Relaxed structures from a DFT study of these cases:
- a 2-atom Ir cluster on bare NiAl(110)
- a single Ir adatom on bare NiAl(110)
- a 3-atom Ir cluster on bare NiAl(110)
- a 4-atom Ir cluster on bare NiAl(110)
- a 5-atom Ir cluster on bare NiAl(110)
- a 6-atom Ir cluster on bare NiAl(110)

They can include metastable forms and reference structures, such as a clean host or a free molecule. Learned potentials proposed many of the starting structures, and made any amorphous part.

A slab (Al32Ir4Ni32, net moment 1.2 μB), relaxed in r2SCAN+rVV10 with the first 32 atoms held:
68
Lattice="11.4299 0 0 -5.7149 8.0822 0 0 0 24.6" pbc="T T F"
Al 1.429 0 2
Al 4.286 0 2
Al 7.144 0 2
Al 10.001 0 2
Ni 0 2.021 2
Ni 2.858 2.021 2
Ni 5.715 2.021 2
Ni 8.572 2.021 2
Al -1.429 4.041 2
Al 1.429 4.041 2
Al 4.286 4.041 2
Al 7.144 4.041 2
Ni -2.858 6.062 2
Ni 0 6.062 2
Ni 2.858 6.062 2
Ni 5.715 6.062 2
Ni 0 0 4.021
Ni 2.858 0 4.021
Ni 5.715 0 4.021
Ni 8.572 0 4.021
Al -1.429 2.021 4.021
Al 1.429 2.021 4.021
Al 4.286 2.021 4.021
Al 7.144 2.021 4.021
Ni -2.858 4.041 4.021
Ni 0 4.041 4.021
Ni 2.858 4.041 4.021
Ni 5.715 4.041 4.021
Al -4.286 6.062 4.021
Al -1.429 6.062 4.021
Al 1.429 6.062 4.021
Al 4.286 6.062 4.021
Al 1.476 0 5.985
Al 4.329 0 5.996
Al 7.106 0.001 6.032
Al 9.915 0.001 5.962
Ni 5.72 2.051 6.028
Al -1.431 4.02 6.038
Al 1.44 4.017 6.039
Al 4.284 4.062 6.04
Al 7.158 4.064 6.037
Ni 0.009 6.033 6.029
Ni 0 2.009 6.075
Ni 2.866 2.016 6.06
Ni 8.561 2.029 6.053
Ni -2.851 6.069 6.061
Ni 2.843 6.051 6.053
Ni 5.712 6.071 6.073
Ni 5.653 8.08 7.69
Ni 2.976 -0.001 7.888
Ni 0.033 3.972 7.943
Ni 5.749 4.108 7.943
Ni 5.707 0.002 7.986
Ni 8.571 3.996 7.97
Ni 2.858 4.087 7.97
Ni 2.756 8.078 7.954
Al 4.354 2.128 8.089
Al -1.359 5.953 8.088
Al 7.139 2.029 8.156
Al 1.42 6.05 8.159
Al 9.985 1.996 8.279
Al 1.493 2.051 8.332
Al -4.223 6.034 8.321
Al 4.268 6.087 8.283
Ir 1.031 0.004 9.778
Ir 10.062 0.004 9.849
Ir 3.227 1.253 10.013
Ir -2.503 6.812 10.008

A slab (Al32Ir4Ni32, net moment 2 μB), relaxed in r2SCAN+rVV10 with the first 32 atoms held:
68
Lattice="11.4299 0 0 -5.7149 8.0822 0 0 0 24.6" pbc="T T F"
Al 1.429 0 2
Al 4.286 0 2
Al 7.144 0 2
Al 10.001 0 2
Ni 0 2.021 2
Ni 2.858 2.021 2
Ni 5.715 2.021 2
Ni 8.572 2.021 2
Al -1.429 4.041 2
Al 1.429 4.041 2
Al 4.286 4.041 2
Al 7.144 4.041 2
Ni -2.858 6.062 2
Ni 0 6.062 2
Ni 2.858 6.062 2
Ni 5.715 6.062 2
Ni 0 0 4.021
Ni 2.858 0 4.021
Ni 5.715 0 4.021
Ni 8.572 0 4.021
Al -1.429 2.021 4.021
Al 1.429 2.021 4.021
Al 4.286 2.021 4.021
Al 7.144 2.021 4.021
Ni -2.858 4.041 4.021
Ni 0 4.041 4.021
Ni 2.858 4.041 4.021
Ni 5.715 4.041 4.021
Al -4.286 6.062 4.021
Al -1.429 6.062 4.021
Al 1.429 6.062 4.021
Al 4.286 6.062 4.021
Al 1.455 0.004 6.036
Ni -0.011 2.022 6.041
Ni 2.906 2.022 5.98
Ni 5.7 2.02 5.982
Ni 8.547 2.019 6.043
Al 1.456 4.038 6.039
Al 4.296 4.073 5.997
Al 7.095 4.059 5.967
Ni -2.836 6.034 6.049
Ni 2.879 6.089 6.043
Al -1.421 8.051 5.999
Al 1.379 8.065 5.97
Al 10.007 0.009 6.123
Al -1.427 4.032 6.123
Ni -0.018 6.005 6.083
Ni 5.697 6.118 6.085
Ni 8.283 0.021 7.95
Ni 8.278 4.021 7.946
Ni 2.978 4.106 7.927
Ni 5.664 4.079 7.92
Ni -2.74 8.025 7.924
Ni -0.051 8.041 7.922
Ni 0.27 0.023 8.109
Al 1.705 2.024 8.073
Al 4.343 2.021 8.126
Al 9.877 2.02 8.053
Ni 0.273 4.028 8.117
Al 7.012 2.02 8.173
Al -4.262 6.067 8.166
Al 1.454 6.061 8.169
Al -1.412 5.976 8.288
Al 4.315 6.148 8.291
Ir 9.803 0.184 9.737
Ir -1.63 3.853 9.732
Ir 0.074 2.027 9.823
Ir 9.469 2.014 11.354

A slab (Al32Ir4Ni32, net moment 2 μB), relaxed in r2SCAN+rVV10 with the first 32 atoms held:
68
Lattice="11.4299 0 0 -5.7149 8.0822 0 0 0 24.6" pbc="T T F"
Al 1.429 0 2
Al 4.286 0 2
Al 7.144 0 2
Al 10.001 0 2
Ni 0 2.021 2
Ni 2.858 2.021 2
Ni 5.715 2.021 2
Ni 8.572 2.021 2
Al -1.429 4.041 2
Al 1.429 4.041 2
Al 4.286 4.041 2
Al 7.144 4.041 2
Ni -2.858 6.062 2
Ni 0 6.062 2
Ni 2.858 6.062 2
Ni 5.715 6.062 2
Ni 0 0 4.021
Ni 2.858 0 4.021
Ni 5.715 0 4.021
Ni 8.572 0 4.021
Al -1.429 2.021 4.021
Al 1.429 2.021 4.021
Al 4.286 2.021 4.021
Al 7.144 2.021 4.021
Ni -2.858 4.041 4.021
Ni 0 4.041 4.021
Ni 2.858 4.041 4.021
Ni 5.715 4.041 4.021
Al -4.286 6.062 4.021
Al -1.429 6.062 4.021
Al 1.429 6.062 4.021
Al 4.286 6.062 4.021
Al 1.444 0.014 6.039
Ni 2.878 2.005 5.957
Ni 5.676 1.992 6.035
Ni 8.565 2.022 6.021
Ni 0.02 2.065 5.979
Al 1.517 4.018 5.969
Al 4.275 4.043 6.021
Al -1.469 4.061 6.049
Ni 5.71 6.048 6.003
Ni 0.009 6.059 6.025
Ni 2.859 6.089 6.04
Al -1.453 8.041 6.023
Al 7.141 0.009 6.076
Al 9.999 0.004 6.061
Al 7.115 4.013 6.053
Ni -2.876 6.017 6.068
Ni 0.199 4.166 7.773
Ni 5.604 3.968 7.942
Ni 1.546 1.958 8.024
Al -1.273 2.133 7.971
Ni 2.856 4.103 8.01
Ni -2.843 7.957 7.964
Ni -0.113 8.042 7.95
Ni 8.565 0.037 8.07
Al 4.086 1.99 8.143
Ni 8.329 3.965 8.117
Ir 5.772 7.973 8.067
Al 6.936 1.948 8.176
Al 7.105 5.949 8.183
Al 4.261 6.026 8.184
Al 1.45 6.149 8.166
Al -1.456 5.978 8.254
Ir 8.699 2.029 9.824
Al 1.307 3.523 9.807
Ir -1.175 3.997 9.799
Ir -0.092 1.552 10.012

A slab (Al32Ir4Ni32, net moment 1.5 μB), relaxed in r2SCAN+rVV10 with the first 32 atoms held:
68
Lattice="11.4299 0 0 -5.7149 8.0822 0 0 0 24.6" pbc="T T F"
Al 1.429 0 2
Al 4.286 0 2
Al 7.144 0 2
Al 10.001 0 2
Ni 0 2.021 2
Ni 2.858 2.021 2
Ni 5.715 2.021 2
Ni 8.572 2.021 2
Al -1.429 4.041 2
Al 1.429 4.041 2
Al 4.286 4.041 2
Al 7.144 4.041 2
Ni -2.858 6.062 2
Ni 0 6.062 2
Ni 2.858 6.062 2
Ni 5.715 6.062 2
Ni 0 0 4.021
Ni 2.858 0 4.021
Ni 5.715 0 4.021
Ni 8.572 0 4.021
Al -1.429 2.021 4.021
Al 1.429 2.021 4.021
Al 4.286 2.021 4.021
Al 7.144 2.021 4.021
Ni -2.858 4.041 4.021
Ni 0 4.041 4.021
Ni 2.858 4.041 4.021
Ni 5.715 4.041 4.021
Al -4.286 6.062 4.021
Al -1.429 6.062 4.021
Al 1.429 6.062 4.021
Al 4.286 6.062 4.021
Al 10.001 0.023 6.024
Ni 0.036 2.045 6.024
Ni 8.536 2.045 6.025
Al -1.429 4.041 6.021
Al 1.496 4.041 5.989
Al 7.076 4.042 5.989
Ni -2.894 6.038 6.025
Ni 0.036 6.038 6.025
Al -1.428 8.06 6.025
Al 1.429 0 6.056
Al 7.144 0 6.057
Ni 2.865 2.005 6.051
Ni 5.708 2.005 6.051
Al 4.286 4.041 6.053
Ni 2.864 6.078 6.051
Ni 5.708 6.078 6.051
Ni 0.146 4.042 7.833
Ni 8.427 4.041 7.833
Ni 2.884 0.009 7.951
Ni 5.689 0.009 7.951
Al 10.001 2.004 8.023
Ni 2.88 4.042 7.971
Ni 5.693 4.041 7.971
Al -1.429 6.079 8.023
Ni 2.883 8.073 7.951
Ni 5.689 8.073 7.95
Al 1.461 1.964 8.248
Al 4.286 2.031 8.155
Al 7.111 1.964 8.248
Al -4.319 6.119 8.248
Al 1.461 6.118 8.248
Al 4.286 6.051 8.155
Ir -0.156 2.825 9.935
Ir 8.73 2.825 9.936
Ir -2.701 5.258 9.935
Ir -0.157 5.258 9.936

A slab (Al32Ir4Ni32, net moment 0.1 μB), relaxed in r2SCAN+rVV10 with the first 32 atoms held:
68
Lattice="11.4299 0 0 -5.7149 8.0822 0 0 0 24.6" pbc="T T F"
Al 1.429 0 2
Al 4.286 0 2
Al 7.144 0 2
Al 10.001 0 2
Ni 0 2.021 2
Ni 2.858 2.021 2
Ni 5.715 2.021 2
Ni 8.572 2.021 2
Al -1.429 4.041 2
Al 1.429 4.041 2
Al 4.286 4.041 2
Al 7.144 4.041 2
Ni -2.858 6.062 2
Ni 0 6.062 2
Ni 2.858 6.062 2
Ni 5.715 6.062 2
Ni 0 0 4.021
Ni 2.858 0 4.021
Ni 5.715 0 4.021
Ni 8.572 0 4.021
Al -1.429 2.021 4.021
Al 1.429 2.021 4.021
Al 4.286 2.021 4.021
Al 7.144 2.021 4.021
Ni -2.858 4.041 4.021
Ni 0 4.041 4.021
Ni 2.858 4.041 4.021
Ni 5.715 4.041 4.021
Al -4.286 6.062 4.021
Al -1.429 6.062 4.021
Al 1.429 6.062 4.021
Al 4.286 6.062 4.021
Al 4.317 8.075 5.864
Al 7.073 0.002 6.033
Ni 5.694 2.03 6.022
Ni 8.594 2.035 6.021
Al -1.407 4.047 6.02
Al 1.425 4.057 6.03
Al -4.25 8.071 5.974
Ni 0.028 2.032 6.056
Ni 2.828 2.03 6.061
Al 4.287 4.045 6.083
Al 7.122 4.038 6.069
Ni -2.877 6.043 6.058
Ni 5.723 6.032 6.095
Ni 0.007 6.077 6.097
Ni 2.851 6.058 6.071
Al -1.44 8.081 6.054
Ni 8.7 0.01 7.675
Ni 5.667 8.069 7.721
Ni -2.791 4.059 7.924
Ni 0.026 4.035 7.957
Ni 2.78 4.061 7.969
Ni -2.926 8.033 7.964
Al 4.152 2.011 8.134
Al 7.279 2.026 8.054
Ni 5.694 4.008 8.086
Ni -0.133 8.074 8.101
Al -1.385 2.06 8.223
Al -1.441 6.045 8.156
Al 1.396 1.993 8.326
Al 4.267 6.022 8.276
Al 7.12 6.031 8.316
Al 1.404 6.096 8.3
Ir 7.532 0.025 9.793
Ir 9.994 0.018 9.77
Ir 5.815 1.85 9.835
Ir -4.675 8.037 9.867

A slab (Al32Ir4Ni32, net moment 1.1 μB), relaxed in r2SCAN+rVV10 with the first 32 atoms held:
68
Lattice="11.4299 0 0 -5.7149 8.0822 0 0 0 24.6" pbc="T T F"
Al 1.429 0 2
Al 4.286 0 2
Al 7.144 0 2
Al 10.001 0 2
Ni 0 2.021 2
Ni 2.858 2.021 2
Ni 5.715 2.021 2
Ni 8.572 2.021 2
Al -1.429 4.041 2
Al 1.429 4.041 2
Al 4.286 4.041 2
Al 7.144 4.041 2
Ni -2.858 6.062 2
Ni 0 6.062 2
Ni 2.858 6.062 2
Ni 5.715 6.062 2
Ni 0 0 4.021
Ni 2.858 0 4.021
Ni 5.715 0 4.021
Ni 8.572 0 4.021
Al -1.429 2.021 4.021
Al 1.429 2.021 4.021
Al 4.286 2.021 4.021
Al 7.144 2.021 4.021
Ni -2.858 4.041 4.021
Ni 0 4.041 4.021
Ni 2.858 4.041 4.021
Ni 5.715 4.041 4.021
Al -4.286 6.062 4.021
Al -1.429 6.062 4.021
Al 1.429 6.062 4.021
Al 4.286 6.062 4.021
Al 7.154 0.022 6.048
Al 9.99 0.021 6.048
Ni 0.04 1.987 6.022
Ni 2.857 1.993 6.01
Ni 5.675 1.987 6.022
Ni 8.573 2.042 6.022
Al -1.314 4.04 6.021
Al 1.453 4.038 6.012
Al 4.262 4.038 6.013
Al 7.03 4.04 6.021
Ni -2.857 6.028 6.042
Ni 0.029 6.077 6.042
Ni 2.857 6.094 6.03
Ni 5.686 6.077 6.042
Al -4.271 8.042 6.026
Al -1.444 8.042 6.026
Ni 8.572 4.036 7.668
Ni 2.857 4.046 7.929
Ni -2.858 8.013 7.945
Ni -5.662 8.059 7.922
Ni -0.053 8.059 7.922
Ni 2.857 8.061 8.025
Al 1.485 1.98 8.149
Al 4.23 1.98 8.148
Al -1.286 2.06 8.118
Al 7 2.061 8.118
Ni 0.254 4.066 8.064
Ni 5.462 4.066 8.065
Al 1.456 6.102 8.165
Al 4.259 6.102 8.164
Al -1.404 6.009 8.258
Al 7.12 6.009 8.259
Ir -1.558 3.968 9.775
Ir 7.272 3.968 9.778
Ir 8.572 1.655 9.875
Ir 8.574 3.267 11.733

A slab (Al32Ir4Ni32, net moment 2.6 μB), relaxed in r2SCAN+rVV10 with the first 32 atoms held:
68
Lattice="11.4299 0 0 -5.7149 8.0822 0 0 0 24.6" pbc="T T F"
Al 1.429 0 2
Al 4.286 0 2
Al 7.144 0 2
Al 10.001 0 2
Ni 0 2.021 2
Ni 2.858 2.021 2
Ni 5.715 2.021 2
Ni 8.572 2.021 2
Al -1.429 4.041 2
Al 1.429 4.041 2
Al 4.286 4.041 2
Al 7.144 4.041 2
Ni -2.858 6.062 2
Ni 0 6.062 2
Ni 2.858 6.062 2
Ni 5.715 6.062 2
Ni 0 0 4.021
Ni 2.858 0 4.021
Ni 5.715 0 4.021
Ni 8.572 0 4.021
Al -1.429 2.021 4.021
Al 1.429 2.021 4.021
Al 4.286 2.021 4.021
Al 7.144 2.021 4.021
Ni -2.858 4.041 4.021
Ni 0 4.041 4.021
Ni 2.858 4.041 4.021
Ni 5.715 4.041 4.021
Al -4.286 6.062 4.021
Al -1.429 6.062 4.021
Al 1.429 6.062 4.021
Al 4.286 6.062 4.021
Al 1.44 0.014 6.045
Ni 2.873 2.007 5.966
Ni 5.677 1.995 6.036
Ni 8.564 2.025 6.01
Ni 0.029 2.07 5.98
Al 1.513 4.029 5.974
Al 4.275 4.046 6.027
Al -1.468 4.062 6.042
Ni 5.713 6.049 6.003
Ni 0.004 6.061 6.029
Ni 2.862 6.087 6.042
Al -1.452 8.046 6.026
Al 7.143 0.009 6.072
Al 9.999 0.003 6.06
Al 7.116 4.016 6.057
Ni -2.875 6.022 6.069
Ni 0.185 4.148 7.782
Ni 5.612 3.974 7.948
Ni 1.54 1.967 8.044
Al -1.307 2.13 7.951
Ni 2.856 4.104 8.015
Ni -2.841 7.976 7.969
Ni -0.103 8.055 7.952
Ni 8.557 0.042 8.067
Al 4.101 2.002 8.148
Ni 8.367 3.994 8.11
Ir 5.762 7.982 8.068
Al 6.963 1.961 8.165
Al -1.441 5.991 8.221
Al 4.261 6.028 8.181
Al 7.106 5.963 8.179
Al 1.446 6.145 8.155
Ir 8.709 2.092 9.838
Al 1.315 3.572 9.818
Ir -1.165 4.059 9.847
Ir -0.109 1.604 9.99

A slab (Al32Ir4Ni32), relaxed in RPBE with the first 32 atoms held:
68
Lattice="11.4299 0 0 -5.7149 8.0822 0 0 0 24.6" pbc="T T F"
Al 1.429 0 2
Al 4.286 0 2
Al 7.144 0 2
Al 10.001 0 2
Ni 0 2.021 2
Ni 2.858 2.021 2
Ni 5.715 2.021 2
Ni 8.572 2.021 2
Al -1.429 4.041 2
Al 1.429 4.041 2
Al 4.286 4.041 2
Al 7.144 4.041 2
Ni -2.858 6.062 2
Ni 0 6.062 2
Ni 2.858 6.062 2
Ni 5.715 6.062 2
Ni 0 0 4.021
Ni 2.858 0 4.021
Ni 5.715 0 4.021
Ni 8.572 0 4.021
Al -1.429 2.021 4.021
Al 1.429 2.021 4.021
Al 4.286 2.021 4.021
Al 7.144 2.021 4.021
Ni -2.858 4.041 4.021
Ni 0 4.041 4.021
Ni 2.858 4.041 4.021
Ni 5.715 4.041 4.021
Al -4.286 6.062 4.021
Al -1.429 6.062 4.021
Al 1.429 6.062 4.021
Al 4.286 6.062 4.021
Al 1.429 0 6.134
Al 7.144 0 6.134
Al 10.001 0.028 6.1
Ni 0.034 2.044 6.103
Ni 2.867 2.002 6.116
Ni 5.705 2.002 6.116
Ni 8.538 2.044 6.103
Al -1.429 4.041 6.1
Al 1.491 4.041 6.064
Al 4.286 4.042 6.127
Al 7.081 4.042 6.064
Ni -2.891 6.039 6.103
Ni 0.034 6.039 6.103
Ni 2.867 6.081 6.116
Ni 5.705 6.081 6.116
Al -1.429 8.054 6.1
Ni 0.155 4.042 7.979
Ni 8.417 4.041 7.979
Ni 2.884 0.003 8.095
Ni 5.689 0.004 8.095
Ni 2.882 4.042 8.114
Ni 5.69 4.042 8.114
Ni 2.884 8.08 8.095
Ni 5.689 8.08 8.095
Al -1.429 2.027 8.174
Al -1.429 6.056 8.174
Al 4.286 2.027 8.304
Al 4.286 6.056 8.304
Al 1.47 1.964 8.417
Al 7.102 1.965 8.417
Al -4.327 6.118 8.417
Al 1.47 6.118 8.417
Ir -0.15 2.807 10.145
Ir 8.722 2.806 10.146
Ir -2.707 5.276 10.145
Ir -0.15 5.276 10.145

A slab (Al32Ir4Ni32), relaxed in RPBE with the first 32 atoms held:
68
Lattice="11.4299 0 0 -5.7149 8.0822 0 0 0 24.6" pbc="T T F"
Al 1.429 0 2
Al 4.286 0 2
Al 7.144 0 2
Al 10.001 0 2
Ni 0 2.021 2
Ni 2.858 2.021 2
Ni 5.715 2.021 2
Ni 8.572 2.021 2
Al -1.429 4.041 2
Al 1.429 4.041 2
Al 4.286 4.041 2
Al 7.144 4.041 2
Ni -2.858 6.062 2
Ni 0 6.062 2
Ni 2.858 6.062 2
Ni 5.715 6.062 2
Ni 0 0 4.021
Ni 2.858 0 4.021
Ni 5.715 0 4.021
Ni 8.572 0 4.021
Al -1.429 2.021 4.021
Al 1.429 2.021 4.021
Al 4.286 2.021 4.021
Al 7.144 2.021 4.021
Ni -2.858 4.041 4.021
Ni 0 4.041 4.021
Ni 2.858 4.041 4.021
Ni 5.715 4.041 4.021
Al -4.286 6.062 4.021
Al -1.429 6.062 4.021
Al 1.429 6.062 4.021
Al 4.286 6.062 4.021
Al 7.157 0.019 6.125
Al 9.988 0.019 6.125
Ni 0.027 1.99 6.104
Ni 2.858 1.991 6.077
Ni 5.688 1.99 6.104
Ni 8.572 2.044 6.103
Al -1.341 4.039 6.086
Al 1.45 4.035 6.09
Al 4.266 4.035 6.09
Al 7.055 4.04 6.086
Ni -2.857 6.031 6.121
Ni 0.026 6.073 6.119
Ni 2.857 6.09 6.1
Ni 5.689 6.073 6.119
Al -4.275 8.045 6.103
Al -1.44 8.045 6.103
Ni -2.857 4.05 7.83
Ni 2.857 4.039 8.071
Ni -2.858 8.005 8.094
Ni -5.67 8.053 8.069
Ni -0.045 8.053 8.069
Ni 0.222 4.056 8.198
Ni 5.493 4.056 8.198
Ni 2.857 8.055 8.183
Al 1.481 1.974 8.297
Al 4.234 1.974 8.297
Al -1.31 2.057 8.296
Al 7.025 2.057 8.296
Al 1.455 6.091 8.315
Al 4.26 6.091 8.315
Al -1.406 6.012 8.47
Al 7.121 6.012 8.47
Ir -1.549 3.963 10.007
Ir 7.265 3.963 10.007
Ir 8.572 1.608 10.113
Ir 8.573 3.239 11.993

A slab (Al32Ir5Ni32, net moment 2.6 μB), relaxed in r2SCAN+rVV10 with the first 32 atoms held:
69
Lattice="11.4299 0 0 -5.7149 8.0822 0 0 0 24.6" pbc="T T F"
Al 1.429 0 2
Al 4.286 0 2
Al 7.144 0 2
Al 10.001 0 2
Ni 0 2.021 2
Ni 2.858 2.021 2
Ni 5.715 2.021 2
Ni 8.572 2.021 2
Al -1.429 4.041 2
Al 1.429 4.041 2
Al 4.286 4.041 2
Al 7.144 4.041 2
Ni -2.858 6.062 2
Ni 0 6.062 2
Ni 2.858 6.062 2
Ni 5.715 6.062 2
Ni 0 0 4.021
Ni 2.858 0 4.021
Ni 5.715 0 4.021
Ni 8.572 0 4.021
Al -1.429 2.021 4.021
Al 1.429 2.021 4.021
Al 4.286 2.021 4.021
Al 7.144 2.021 4.021
Ni -2.858 4.041 4.021
Ni 0 4.041 4.021
Ni 2.858 4.041 4.021
Ni 5.715 4.041 4.021
Al -4.286 6.062 4.021
Al -1.429 6.062 4.021
Al 1.429 6.062 4.021
Al 4.286 6.062 4.021
Ni 2.853 1.999 6.027
Ni 8.572 2.04 6.035
Al -1.341 4.032 5.966
Al 1.441 4.042 6.011
Al 7.075 4.036 6.024
Al 4.261 4.053 6.047
Ni -2.83 6.036 6.001
Ni 0.021 6.092 6.036
Ni 2.839 6.098 6.031
Ni 5.68 6.074 6.001
Al -1.441 8.079 6.042
Al 7.15 0.037 6.052
Al 9.994 0.02 6.097
Ni 0.033 1.986 6.063
Ni 5.677 2.03 6.06
Al -4.279 8.067 6.063
Ni -2.764 3.982 7.721
Ni 5.703 0.025 7.945
Ni 2.794 4.047 7.942
Al 7.171 6.019 7.946
Ni 0.112 4.039 8.002
Ni 2.898 0.027 8.05
Ni 8.493 0.066 8.088
Al 7.004 2.098 8.139
Al -1.328 6.053 8.127
Al 4.125 6.128 8.116
Ni -5.68 8.066 8.068
Al -1.288 2.024 8.161
Al 1.465 2 8.173
Al 4.225 2.02 8.166
Ni 5.455 4.074 8.154
Al 1.419 6.098 8.161
Ir 7.325 4.12 9.809
Ir 8.572 1.868 9.924
Ir -1.573 4.173 9.9
Ir 5.747 6.076 9.853
Ir -2.902 6.389 9.914

A slab (Al32Ir5Ni32, net moment 2.7 μB), relaxed in r2SCAN+rVV10 with the first 32 atoms held:
69
Lattice="11.4299 0 0 -5.7149 8.0822 0 0 0 24.6" pbc="T T F"
Al 1.429 0 2
Al 4.286 0 2
Al 7.144 0 2
Al 10.001 0 2
Ni 0 2.021 2
Ni 2.858 2.021 2
Ni 5.715 2.021 2
Ni 8.572 2.021 2
Al -1.429 4.041 2
Al 1.429 4.041 2
Al 4.286 4.041 2
Al 7.144 4.041 2
Ni -2.858 6.062 2
Ni 0 6.062 2
Ni 2.858 6.062 2
Ni 5.715 6.062 2
Ni 0 0 4.021
Ni 2.858 0 4.021
Ni 5.715 0 4.021
Ni 8.572 0 4.021
Al -1.429 2.021 4.021
Al 1.429 2.021 4.021
Al 4.286 2.021 4.021
Al 7.144 2.021 4.021
Ni -2.858 4.041 4.021
Ni 0 4.041 4.021
Ni 2.858 4.041 4.021
Ni 5.715 4.041 4.021
Al -4.286 6.062 4.021
Al -1.429 6.062 4.021
Al 1.429 6.062 4.021
Al 4.286 6.062 4.021
Ni 5.744 1.988 5.943
Al 1.426 0.004 6.013
Al 4.216 0.053 5.959
Ni 2.793 2.041 5.983
Ni 8.586 2.02 6.019
Al 1.438 4.086 6.036
Al 7.163 4.054 6.042
Ni -2.848 6.049 6.02
Ni -0.012 6.075 6.041
Ni 5.718 6.081 5.999
Al 10.014 0.024 6.059
Ni 0.03 2.056 6.057
Al -1.427 4.044 6.085
Al 4.271 4.024 6.062
Ni 2.862 6.087 6.073
Al 1.464 8.059 6.064
Ni -0.232 7.971 7.817
Ni 0.087 0.09 7.94
Ni 4.257 2.074 7.905
Al 7.025 1.923 7.959
Ni 0.087 4.086 7.979
Ni 2.809 4.224 8.011
Ni -2.86 8.022 7.951
Ni 8.564 4.03 8.087
Ir 5.727 4.186 8.05
Ni 8.802 0.078 8.155
Al -1.284 2.103 8.17
Al -1.459 5.986 8.174
Al -4.257 6.138 8.177
Al 4.327 6.178 8.168
Al 1.603 2.036 8.258
Al 1.438 6.177 8.267
Ir 6.837 0.118 9.809
Al 4.25 0.552 9.864
Ir 8.409 2.077 9.883
Ir 5.758 2.49 9.998
Ir 3.226 2.824 9.973

A slab (Al32Ir5Ni32, net moment 2.3 μB), relaxed in r2SCAN+rVV10 with the first 32 atoms held:
69
Lattice="11.4299 0 0 -5.7149 8.0822 0 0 0 24.6" pbc="T T F"
Al 1.429 0 2
Al 4.286 0 2
Al 7.144 0 2
Al 10.001 0 2
Ni 0 2.021 2
Ni 2.858 2.021 2
Ni 5.715 2.021 2
Ni 8.572 2.021 2
Al -1.429 4.041 2
Al 1.429 4.041 2
Al 4.286 4.041 2
Al 7.144 4.041 2
Ni -2.858 6.062 2
Ni 0 6.062 2
Ni 2.858 6.062 2
Ni 5.715 6.062 2
Ni 0 0 4.021
Ni 2.858 0 4.021
Ni 5.715 0 4.021
Ni 8.572 0 4.021
Al -1.429 2.021 4.021
Al 1.429 2.021 4.021
Al 4.286 2.021 4.021
Al 7.144 2.021 4.021
Ni -2.858 4.041 4.021
Ni 0 4.041 4.021
Ni 2.858 4.041 4.021
Ni 5.715 4.041 4.021
Al -4.286 6.062 4.021
Al -1.429 6.062 4.021
Al 1.429 6.062 4.021
Al 4.286 6.062 4.021
Ni 2.853 1.997 6.029
Ni 8.569 2.04 6.033
Al -1.337 4.03 5.972
Al 1.441 4.041 6.014
Al 7.071 4.036 6.025
Al 4.261 4.053 6.048
Ni -2.83 6.035 6.001
Ni 0.022 6.091 6.036
Ni 2.839 6.099 6.032
Ni 5.679 6.076 6
Al -1.44 8.079 6.039
Al 7.149 0.038 6.051
Al 9.992 0.021 6.096
Ni 0.036 1.982 6.061
Ni 5.676 2.033 6.06
Al -4.277 8.066 6.063
Ni -2.772 3.979 7.723
Ni 5.702 0.025 7.943
Ni 2.798 4.046 7.944
Ni 2.899 0.025 8.048
Ni 0.117 4.037 8.011
Al -4.254 6.023 7.95
Ni 8.493 0.069 8.087
Al 7.002 2.096 8.138
Al -1.328 6.053 8.125
Al 4.124 6.127 8.117
Ni -5.681 8.064 8.065
Al -1.294 2.021 8.15
Al 1.466 1.999 8.169
Al 4.227 2.019 8.169
Ni 5.453 4.076 8.16
Al 1.418 6.099 8.165
Ir 7.335 4.122 9.812
Ir 5.751 6.074 9.847
Ir 8.573 1.872 9.922
Ir -1.568 4.169 9.893
Ir -2.894 6.395 9.92

A slab (Al32Ir5Ni32, net moment 2.9 μB), relaxed in r2SCAN+rVV10 with the first 32 atoms held:
69
Lattice="11.4299 0 0 -5.7149 8.0822 0 0 0 24.6" pbc="T T F"
Al 1.429 0 2
Al 4.286 0 2
Al 7.144 0 2
Al 10.001 0 2
Ni 0 2.021 2
Ni 2.858 2.021 2
Ni 5.715 2.021 2
Ni 8.572 2.021 2
Al -1.429 4.041 2
Al 1.429 4.041 2
Al 4.286 4.041 2
Al 7.144 4.041 2
Ni -2.858 6.062 2
Ni 0 6.062 2
Ni 2.858 6.062 2
Ni 5.715 6.062 2
Ni 0 0 4.021
Ni 2.858 0 4.021
Ni 5.715 0 4.021
Ni 8.572 0 4.021
Al -1.429 2.021 4.021
Al 1.429 2.021 4.021
Al 4.286 2.021 4.021
Al 7.144 2.021 4.021
Ni -2.858 4.041 4.021
Ni 0 4.041 4.021
Ni 2.858 4.041 4.021
Ni 5.715 4.041 4.021
Al -4.286 6.062 4.021
Al -1.429 6.062 4.021
Al 1.429 6.062 4.021
Al 4.286 6.062 4.021
Al 9.982 0.024 6.031
Ni 2.857 1.981 6.029
Al -1.353 4.035 6.021
Al 1.443 4.03 6.041
Al 4.263 4.025 6.017
Al 7.068 4.036 6.025
Ni -2.878 6.038 5.999
Ni 0.064 6.079 5.964
Ni 2.858 6.082 6.033
Ni 5.668 6.069 6.026
Al -4.28 8.058 6.048
Al 7.157 0.023 6.062
Ni 0.023 2.013 6.077
Ni 5.692 1.992 6.072
Ni 8.574 2.069 6.057
Al -1.431 8.07 6.064
Ni -2.847 4.201 7.788
Ni 2.873 3.978 7.944
Al -1.309 6.078 7.911
Ni 5.685 8.053 7.928
Ni 5.514 3.992 8.045
Ni 0.042 8.07 8.026
Ni 2.888 8.059 8.04
Al -1.372 2.004 8.124
Al 7.086 2.039 8.114
Ni 0.213 3.958 8.128
Al 6.926 6.014 8.146
Al 1.527 6.056 8.128
Ni -2.901 8.014 8.059
Al 1.471 1.932 8.17
Al 4.24 1.935 8.179
Al 4.233 6.042 8.164
Ir -2.783 6.019 9.777
Ir -1.584 3.76 9.882
Ir 7.275 3.836 9.862
Ir -0.057 5.782 9.909
Ir 8.535 1.555 9.97
